Relaxed structures from a DFT study of gaseous HfCl(NH2)2; name: diamidochlorohafnium

They can include metastable forms and fragments. An ion may have rearranged or come apart. Learned potentials proposed many of the starting structures.

The neutral form of HfCl(NH2)2 (1 Cl, 4 H, 1 Hf and 2 N atoms, doublet), relaxed in ωB97X-D3(BJ):
8
pbc="F F F"
Hf -0.117 -0.587 -0.319
Cl -0.539 -2.637 -1.427
N 1.561 0.503 -0.641
H 1.79 1.378 -0.186
H 2.314 0.275 -1.278
N -1.417 0.201 1.021
H -1.287 1.065 1.531
H -2.305 -0.197 1.299

The cation of HfCl(NH2)2 (1 Cl, 4 H, 1 Hf and 2 N atoms, charge +1, singlet), relaxed in ωB97X-D3(BJ):
8
pbc="F F F"
Hf 0.114 -0.797 0.069
Cl -0.571 -2.377 -1.448
N 1.521 0.431 -0.556
H 1.687 1.376 -0.222
H 2.136 0.266 -1.348
N -1.326 0.161 1.012
H -1.272 1.097 1.403
H -2.289 -0.156 1.09

The anion of HfCl(NH2)2 (1 Cl, 4 H, 1 Hf and 2 N atoms, charge -1, singlet), relaxed in ωB97X-D3(BJ):
8
pbc="F F F"
Hf -0.087 -0.668 -0.204
Cl -0.175 -2.934 -1.083
N 1.453 0.569 -0.786
H 1.555 1.541 -0.526
H 2.236 0.299 -1.366
N -1.403 0.256 1.075
H -1.32 0.216 2.085
H -2.26 0.722 0.804
